Relaxed point defects in ZrOsGe (Pnma)

Each is one defect in a periodic cell, named by the atoms that it adds and removes. Nearby atoms may have rearranged, and its site needn't be the most stable one. Unless it was free, the lattice is the bulk crystal's, which may come from another functional.

One interstitial O atom (Ge8OOs8Zr8), relaxed in r2SCAN with the lattice free:
25
Lattice="13.0592 0 -0.0074 19.5888 4.1509 -0.0111 19.5843 0 7.5888" pbc="T T T"
Os 21.766 3.114 0.499
Os 28.296 3.161 0.496
Ge 17.636 3.117 1.071
Ge 24.166 3.158 1.068
Zr 13.01 1.062 1.499
Zr 19.578 1.062 1.497
Zr 16.179 1.062 2.321
Zr 22.864 1.062 2.468
Ge 27.441 3.143 2.887
Ge 33.971 3.132 2.883
Os 25.012 3.085 3.439
Os 31.542 3.19 3.436
Os 20.646 1.062 4.251
Os 27.166 1.062 4.268
Ge 18.043 1.062 4.551
Ge 24.652 1.062 4.816
Zr 29.152 3.067 5.237
Zr 35.682 3.208 5.234
Zr 32.422 3.079 6.282
Zr 38.951 3.195 6.278
Ge 27.806 1.062 6.745
Ge 34.637 1.062 6.7
O 32.336 1.062 6.992
Os 23.988 1.062 7.245
Os 30.327 1.062 7.22
